Relaxed crystal structures

Ba3ZnO4 (Cmc21), relaxed in r2SCAN:
{"group": "Cmc2_1", "cell": {"a": 9.149, "b": 11.211, "c": 6.097}, "sites": [["Ba", "4a", 0, 0.1021, 0.555], ["Ba", "8b", 0.2796, 0.1237, 0.0738], ["Zn", "4a", 0, 0.3219, 0.0711], ["O", "4a", 0, 0.2979, 0.3903], ["O", "4a", 0, 0.139, -0.039], ["O", "8b", 0.2008, 0.3834, 1.0055]]}

Cd3ZnO4 (Cmmm), relaxed in r2SCAN:
{"group": "Cmmm", "cell": {"a": 9.17, "b": 6.528, "c": 3.277}, "sites": [["Zn", "2a", 0, 0, 0], ["Cd", "2b", 0.5, 0, 0], ["Cd", "4f", 0.25, 0.25, 0.5], ["O", "4g", 0.2287, 0, 0], ["O", "4j", 0, 0.2434, 0.5]]}
